Relaxed structures: Fm-3m SrO(100) on Pnma Ca2SiO4(100)

8 cells of SrO(100) on 3 of Ca2SiO4(100), with [001] along [001]; the film is strained by −1.5% and −1.8% in the plane and +1.1% along its normal. The learned potential PET-MAD placed the film on the substrate, for up to three pairs of terminations. DFT then relaxed up to 6 Å on each side of the interface, with the rest of the substrate held and the rest of the film rigid, and the same atoms of each slab alone.

The interface (48 Ca, 152 O, 24 Si and 56 Sr atoms), relaxed in r2SCAN+rVV10:
280
Lattice="5.0723 0 0 0 20.2354 0 0 0 53.76" pbc="T T F"
Ca 2.29 5.062 7.434
Ca 2.29 11.807 7.434
Ca 2.29 18.552 7.434
O 1.528 0.314 7.791
O 1.532 3.062 7.794
O 1.528 7.059 7.791
O 1.532 9.807 7.794
O 1.528 13.804 7.791
O 1.532 16.552 7.794
Si 2.108 1.687 8.49
Si 2.108 8.432 8.49
Si 2.108 15.177 8.49
O 3.705 1.685 8.691
O 3.705 8.431 8.691
O 3.705 15.176 8.691
O 3.593 5.06 9.126
O 3.593 11.805 9.126
O 3.593 18.55 9.126
Ca 5.015 0.055 9.563
Ca 5.016 3.319 9.56
Ca 5.015 6.8 9.563
Ca 5.016 10.064 9.56
Ca 5.015 13.545 9.563
Ca 5.016 16.809 9.56
O 1.408 1.686 10.005
O 1.408 8.431 10.005
O 1.408 15.177 10.005
O 1.275 5.059 10.521
O 1.275 11.804 10.521
O 1.275 18.55 10.521
Si 2.891 5.059 10.649
Si 2.891 11.804 10.649
Si 2.891 18.549 10.649
O 3.541 3.753 11.382
O 3.541 6.364 11.384
O 3.541 10.498 11.382
O 3.541 13.11 11.384
O 3.541 17.243 11.382
O 3.541 19.855 11.384
Ca 2.571 1.687 11.953
Ca 2.571 8.432 11.953
Ca 2.571 15.177 11.953
Ca 0.053 5.059 12.651
Ca 0.053 11.804 12.651
Ca 0.053 18.549 12.651
O 1.028 0.372 13.281
O 1.028 3 13.281
O 1.028 7.117 13.281
O 1.028 9.745 13.281
O 1.028 13.862 13.281
O 1.028 16.491 13.281
Si 0.366 1.686 14.02
Si 0.366 8.431 14.02
Si 0.366 15.177 14.02
O 3.812 1.686 14.062
O 3.812 8.431 14.062
O 3.812 15.177 14.062
O 4.046 5.059 14.664
O 4.046 11.804 14.664
O 4.046 18.549 14.664
Ca 2.536 0 15.101
Ca 2.536 3.373 15.101
Ca 2.536 6.745 15.101
Ca 2.536 10.118 15.101
Ca 2.536 13.49 15.101
Ca 2.536 16.863 15.101
O 1.026 1.686 15.538
O 1.026 8.431 15.538
O 1.026 15.177 15.538
O 1.26 5.059 16.14
O 1.26 11.804 16.14
O 1.26 18.549 16.14
Si 4.707 5.059 16.182
Si 4.707 11.804 16.182
Si 4.707 18.549 16.182
O 4.044 3.745 16.921
O 4.044 6.373 16.921
O 4.044 10.49 16.921
O 4.044 13.118 16.921
O 4.044 17.235 16.921
O 4.044 19.863 16.921
Ca 5.019 1.686 17.551
Ca 5.019 8.431 17.551
Ca 5.019 15.177 17.551
Ca 2.483 5.059 18.238
Ca 2.483 11.804 18.238
Ca 2.483 18.549 18.238
O 1.508 0.372 18.868
O 1.508 3 18.868
O 1.508 7.117 18.868
O 1.508 9.745 18.868
O 1.508 13.862 18.868
O 1.508 16.491 18.868
Si 2.17 1.686 19.607
O 3.796 1.686 19.649
Si 2.17 8.431 19.607
O 3.796 8.431 19.649
Si 2.17 15.177 19.607
O 3.796 15.177 19.649
O 3.563 5.059 20.25
O 3.563 11.804 20.25
O 3.563 18.549 20.25
Ca 0 0 20.688
Ca 0 3.373 20.688
Ca 0 6.745 20.688
Ca 0 10.118 20.688
Ca 0 13.49 20.688
Ca 0 16.863 20.688
O 1.51 1.686 21.125
O 1.51 8.431 21.125
O 1.51 15.177 21.125
O 1.276 5.059 21.727
O 1.276 11.804 21.727
O 1.276 18.549 21.727
Si 2.902 5.059 21.769
Si 2.902 11.804 21.769
Si 2.902 18.549 21.769
O 3.564 3.745 22.508
O 3.564 6.373 22.508
O 3.564 10.49 22.508
O 3.564 13.118 22.508
O 3.564 17.235 22.508
O 3.564 19.863 22.508
Ca 2.59 1.686 23.138
Ca 2.59 8.431 23.138
Ca 2.59 15.177 23.138
Ca 0.028 5.059 23.808
Ca 0.053 11.781 23.826
Ca 0.052 18.569 23.827
O 1.016 0.403 24.407
O 1.021 3.026 24.403
O 1.021 7.091 24.405
O 1.016 9.713 24.41
O 0.993 13.873 24.447
O 0.993 16.478 24.448
Si 0.366 1.714 25.137
Si 0.365 8.402 25.14
O 3.821 1.731 25.247
O 3.82 8.384 25.248
Si 0.367 15.175 25.223
O 3.817 15.176 25.386
O 3.975 5.059 25.805
O 3.969 11.743 25.765
O 3.966 18.603 25.766
Ca 2.477 3.437 26.241
Ca 2.475 6.679 26.243
Ca 2.469 13.391 26.214
Ca 2.465 16.959 26.22
Ca 2.528 0.016 26.268
Ca 2.529 10.097 26.272
O 1.085 1.728 26.639
O 1.081 8.387 26.644
O 1.06 15.174 26.743
O 1.221 11.765 27.089
O 1.217 18.586 27.093
O 1.145 5.058 27.302
Si 4.6 5.058 27.336
Si 4.695 11.727 27.261
Si 4.69 18.623 27.265
O 4.192 10.364 28.007
O 4.02 13.035 27.995
O 4.014 17.317 28.002
O 4.189 19.991 28.002
O 3.99 3.71 28.053
O 3.984 6.403 28.056
Ca 4.418 15.175 28.269
Ca 4.977 1.802 28.434
Ca 4.973 8.309 28.442
Sr 0.553 5.035 30.441
Sr 3.316 12.515 30.398
O 3.487 15.154 30.414
Sr 3.309 17.784 30.422
O 0.599 2.414 30.525
O 0.601 7.658 30.525
Sr 3.09 7.489 30.847
Sr 0.695 20.074 30.843
O 3.196 0.061 30.946
Sr 3.088 2.571 30.855
O 3.204 9.999 30.938
Sr 0.703 10.227 30.855
O 0.796 12.671 30.894
O 0.792 17.626 30.895
O 3.076 5.031 30.987
Sr 0.924 15.147 30.954
O 3.179 2.502 33.342
O 0.624 5.032 33.328
O 3.18 7.562 33.34
O 0.687 10.069 33.341
O 0.683 20.231 33.339
Sr 0.64 2.519 33.352
Sr 3.171 5.033 33.38
Sr 0.642 7.545 33.351
Sr 3.227 10.13 33.369
Sr 0.729 12.616 33.365
O 3.27 12.659 33.392
O 0.771 15.149 33.352
Sr 3.312 15.148 33.362
O 3.268 17.639 33.386
Sr 0.727 17.684 33.364
Sr 3.223 20.169 33.371
O 0.691 2.502 35.952
Sr 3.227 2.502 35.952
Sr 0.691 5.032 35.952
O 3.227 5.032 35.952
O 0.691 7.561 35.952
Sr 3.227 7.561 35.952
Sr 0.691 10.091 35.952
O 3.227 10.091 35.952
O 0.691 12.62 35.952
Sr 3.227 12.62 35.952
Sr 0.691 15.15 35.952
O 3.227 15.15 35.952
O 0.691 17.679 35.952
Sr 3.227 17.679 35.952
Sr 0.691 20.208 35.952
O 3.227 20.208 35.952
Sr 0.691 2.502 38.555
O 3.227 2.502 38.555
O 0.691 5.032 38.555
Sr 3.227 5.032 38.555
Sr 0.691 7.561 38.555
O 3.227 7.561 38.555
O 0.691 10.091 38.555
Sr 3.227 10.091 38.555
Sr 0.691 12.62 38.555
O 3.227 12.62 38.555
O 0.691 15.15 38.555
Sr 3.227 15.15 38.555
Sr 0.691 17.679 38.555
O 3.227 17.679 38.555
O 0.691 20.208 38.555
Sr 3.227 20.208 38.555
O 0.691 2.502 41.157
Sr 3.227 2.502 41.157
Sr 0.691 5.032 41.157
O 3.227 5.032 41.157
O 0.691 7.561 41.157
Sr 3.227 7.561 41.157
Sr 0.691 10.091 41.157
O 3.227 10.091 41.157
O 0.691 12.62 41.157
Sr 3.227 12.62 41.157
Sr 0.691 15.15 41.157
O 3.227 15.15 41.157
O 0.691 17.679 41.157
Sr 3.227 17.679 41.157
Sr 0.691 20.208 41.157
O 3.227 20.208 41.157
Sr 0.691 2.502 43.759
O 3.225 2.501 43.754
O 0.689 5.031 43.754
Sr 3.227 5.032 43.759
Sr 0.691 7.561 43.759
O 3.225 7.56 43.754
O 0.689 10.09 43.754
Sr 3.227 10.09 43.759
Sr 0.691 12.62 43.759
O 3.225 12.619 43.754
O 0.689 15.148 43.754
Sr 3.227 15.149 43.759
Sr 0.691 17.679 43.759
O 3.225 17.678 43.754
O 0.689 20.207 43.754
Sr 3.227 20.208 43.759
O 0.689 2.496 46.258
Sr 3.226 2.499 46.337
Sr 0.69 5.029 46.337
O 3.226 5.025 46.258
O 0.689 7.555 46.258
Sr 3.226 7.558 46.337
Sr 0.69 10.088 46.337
O 3.226 10.084 46.258
O 0.689 12.614 46.258
Sr 3.226 12.617 46.337
Sr 0.69 15.147 46.337
O 3.226 15.143 46.258
O 0.689 17.672 46.258
Sr 3.226 17.676 46.337
Sr 0.69 20.206 46.337
O 3.226 20.202 46.258

The slab of Pnma Ca2SiO4(100) alone (48 Ca, 96 O and 24 Si atoms), relaxed in r2SCAN+rVV10:
168
Lattice="5.0723 0 0 0 20.2354 0 0 0 34.56" pbc="T T F"
Ca 2.29 5.062 6.822
Ca 2.29 11.807 6.822
Ca 2.29 18.552 6.822
O 1.528 0.314 7.179
O 1.532 3.062 7.182
O 1.528 7.059 7.179
O 1.532 9.807 7.182
O 1.528 13.804 7.179
O 1.532 16.552 7.182
Si 2.108 1.687 7.878
Si 2.108 8.432 7.878
Si 2.108 15.177 7.878
O 3.705 1.685 8.079
O 3.705 8.431 8.079
O 3.705 15.176 8.079
O 3.593 5.06 8.514
O 3.593 11.805 8.514
O 3.593 18.55 8.514
Ca 5.016 3.319 8.948
Ca 5.016 10.064 8.948
Ca 5.016 16.809 8.948
Ca 5.015 0.055 8.951
Ca 5.015 6.8 8.951
Ca 5.015 13.545 8.951
O 1.408 1.686 9.393
O 1.408 8.431 9.393
O 1.408 15.177 9.393
O 1.275 5.059 9.909
O 1.275 11.804 9.909
O 1.275 18.55 9.909
Si 2.891 5.059 10.037
Si 2.891 11.804 10.037
Si 2.891 18.549 10.037
O 3.541 3.753 10.77
O 3.541 6.364 10.772
O 3.541 10.498 10.77
O 3.541 13.11 10.772
O 3.541 17.243 10.77
O 3.541 19.855 10.772
Ca 2.571 1.687 11.341
Ca 2.571 8.432 11.341
Ca 2.571 15.177 11.341
Ca 0.053 5.059 12.039
Ca 0.053 11.804 12.039
Ca 0.053 18.549 12.039
O 1.028 0.372 12.669
O 1.028 3 12.669
O 1.028 7.117 12.669
O 1.028 9.745 12.669
O 1.028 13.862 12.669
O 1.028 16.491 12.669
Si 0.366 1.686 13.408
O 3.812 1.686 13.45
Si 0.366 8.431 13.408
O 3.812 8.431 13.45
Si 0.366 15.177 13.408
O 3.812 15.177 13.45
O 4.046 5.059 14.052
O 4.046 11.804 14.052
O 4.046 18.549 14.052
Ca 2.536 0 14.489
Ca 2.536 3.373 14.489
Ca 2.536 6.745 14.489
Ca 2.536 10.118 14.489
Ca 2.536 13.49 14.489
Ca 2.536 16.863 14.489
O 1.026 1.686 14.926
O 1.026 8.431 14.926
O 1.026 15.177 14.926
O 1.26 5.059 15.528
O 1.26 11.804 15.528
O 1.26 18.549 15.528
Si 4.707 5.059 15.57
Si 4.707 11.804 15.57
Si 4.707 18.549 15.57
O 4.044 3.745 16.309
O 4.044 6.373 16.309
O 4.044 10.49 16.309
O 4.044 13.118 16.309
O 4.044 17.235 16.309
O 4.044 19.863 16.309
Ca 5.019 1.686 16.939
Ca 5.019 8.431 16.939
Ca 5.019 15.177 16.939
Ca 2.483 5.059 17.625
Ca 2.483 11.804 17.625
Ca 2.483 18.549 17.625
O 1.508 0.372 18.256
O 1.508 3 18.256
O 1.508 7.117 18.256
O 1.508 9.745 18.256
O 1.508 13.862 18.256
O 1.508 16.491 18.256
Si 2.17 1.686 18.995
O 3.796 1.686 19.037
Si 2.17 8.431 18.995
O 3.796 8.431 19.037
Si 2.17 15.177 18.995
O 3.796 15.177 19.037
O 3.563 5.059 19.638
O 3.563 11.804 19.638
O 3.563 18.549 19.638
Ca 0 0 20.076
Ca 0 3.373 20.076
Ca 0 6.745 20.076
Ca 0 10.118 20.076
Ca 0 13.49 20.076
Ca 0 16.863 20.076
O 1.51 1.686 20.513
O 1.51 8.431 20.513
O 1.51 15.177 20.513
O 1.276 5.059 21.115
O 1.276 11.804 21.115
O 1.276 18.549 21.115
Si 2.902 5.059 21.157
Si 2.902 11.804 21.157
Si 2.902 18.549 21.157
O 3.564 3.745 21.896
O 3.564 6.373 21.896
O 3.564 10.49 21.896
O 3.564 13.118 21.896
O 3.564 17.235 21.896
O 3.564 19.863 21.896
Ca 2.59 1.686 22.526
Ca 2.59 8.431 22.526
Ca 2.59 15.177 22.526
Ca 0.036 5.059 23.218
Ca 0.036 11.804 23.218
Ca 0.036 18.549 23.218
O 1.006 0.38 23.8
O 1.007 2.994 23.8
O 1.006 7.125 23.8
O 1.007 9.739 23.8
O 1.006 13.87 23.801
O 1.006 16.484 23.8
Si 0.357 1.687 24.536
Si 0.357 8.432 24.536
Si 0.357 15.177 24.536
O 3.813 1.687 24.669
O 3.813 8.432 24.669
O 3.813 15.177 24.669
O 3.948 5.06 25.176
O 3.948 11.804 25.176
O 3.948 18.55 25.175
Ca 2.484 3.429 25.622
Ca 2.484 6.69 25.622
Ca 2.484 10.173 25.622
Ca 2.484 13.435 25.622
Ca 2.484 16.919 25.622
Ca 2.484 20.18 25.622
O 1.064 1.687 26.056
O 1.064 8.432 26.056
O 1.064 15.177 26.056
O 1.177 5.059 26.498
O 1.177 11.804 26.498
O 1.177 18.549 26.498
Si 4.65 5.059 26.691
Si 4.65 11.804 26.691
Si 4.649 18.55 26.691
O 4.07 3.685 27.39
O 4.071 6.434 27.389
O 4.07 10.43 27.389
O 4.071 13.18 27.389
O 4.07 17.175 27.389
O 4.071 19.925 27.389
Ca 4.828 1.687 27.732
Ca 4.829 8.432 27.732
Ca 4.828 15.178 27.731

The strained slab of Fm-3m SrO(100) alone (56 O and 56 Sr atoms), relaxed in r2SCAN+rVV10:
112
Lattice="5.0723 0 0 0 20.2354 0 0 0 28.8" pbc="T T F"
Sr 3.222 2.499 6.637
Sr 0.685 5.029 6.637
Sr 3.222 7.558 6.637
Sr 0.685 10.088 6.637
Sr 3.222 12.617 6.637
Sr 0.685 15.147 6.637
Sr 3.222 17.676 6.637
Sr 0.685 20.206 6.637
O 0.685 2.499 6.7
O 3.222 5.028 6.7
O 0.685 7.558 6.7
O 3.222 10.087 6.7
O 0.685 12.616 6.7
O 3.222 15.146 6.7
O 0.685 17.675 6.7
O 3.222 20.205 6.7
Sr 0.685 2.5 9.207
O 3.222 2.5 9.181
O 0.685 5.029 9.181
Sr 3.222 5.03 9.207
Sr 0.685 7.559 9.207
O 3.222 7.559 9.181
O 0.685 10.088 9.181
Sr 3.222 10.089 9.207
Sr 0.685 12.618 9.207
O 3.222 12.618 9.181
O 0.685 15.147 9.181
Sr 3.222 15.148 9.207
Sr 0.685 17.677 9.207
O 3.222 17.677 9.181
O 0.685 20.206 9.181
Sr 3.222 20.206 9.207
O 0.686 2.501 11.798
Sr 3.222 2.501 11.798
Sr 0.686 5.031 11.798
O 3.222 5.031 11.798
O 0.686 7.56 11.798
Sr 3.222 7.56 11.798
Sr 0.686 10.09 11.798
O 3.222 10.09 11.798
O 0.686 12.619 11.798
Sr 3.222 12.619 11.798
Sr 0.686 15.149 11.798
O 3.222 15.149 11.798
O 0.686 17.678 11.798
Sr 3.222 17.678 11.798
Sr 0.686 20.207 11.798
O 3.222 20.207 11.798
Sr 0.686 2.501 14.4
O 3.222 2.501 14.4
O 0.686 5.031 14.4
Sr 3.222 5.031 14.4
Sr 0.686 7.56 14.4
O 3.222 7.56 14.4
O 0.686 10.09 14.4
Sr 3.222 10.09 14.4
Sr 0.686 12.619 14.4
O 3.222 12.619 14.4
O 0.686 15.149 14.4
Sr 3.222 15.149 14.4
Sr 0.686 17.678 14.4
O 3.222 17.678 14.4
O 0.686 20.207 14.4
Sr 3.222 20.207 14.4
O 0.686 2.501 17.002
Sr 3.222 2.501 17.002
Sr 0.686 5.031 17.002
O 3.222 5.031 17.002
O 0.686 7.56 17.002
Sr 3.222 7.56 17.002
Sr 0.686 10.09 17.002
O 3.222 10.09 17.002
O 0.686 12.619 17.002
Sr 3.222 12.619 17.002
Sr 0.686 15.149 17.002
O 3.222 15.149 17.002
O 0.686 17.678 17.002
Sr 3.222 17.678 17.002
Sr 0.686 20.207 17.002
O 3.222 20.207 17.002
Sr 0.686 2.501 19.604
O 3.221 2.5 19.6
O 0.685 5.03 19.6
Sr 3.222 5.031 19.604
Sr 0.686 7.56 19.604
O 3.221 7.559 19.6
O 0.685 10.089 19.6
Sr 3.222 10.089 19.604
Sr 0.686 12.619 19.604
O 3.221 12.618 19.6
O 0.685 15.147 19.6
Sr 3.222 15.148 19.604
Sr 0.686 17.678 19.604
O 3.221 17.677 19.6
O 0.685 20.206 19.6
Sr 3.222 20.207 19.604
O 0.685 2.495 22.103
O 3.221 5.024 22.103
O 0.685 7.554 22.103
O 3.221 10.083 22.103
O 0.685 12.612 22.103
O 3.221 15.142 22.103
O 0.685 17.671 22.103
O 3.221 20.201 22.103
Sr 3.221 2.498 22.182
Sr 0.685 5.028 22.182
Sr 3.221 7.557 22.182
Sr 0.685 10.087 22.182
Sr 3.221 12.616 22.182
Sr 0.685 15.146 22.182
Sr 3.221 17.675 22.182
Sr 0.685 20.204 22.182
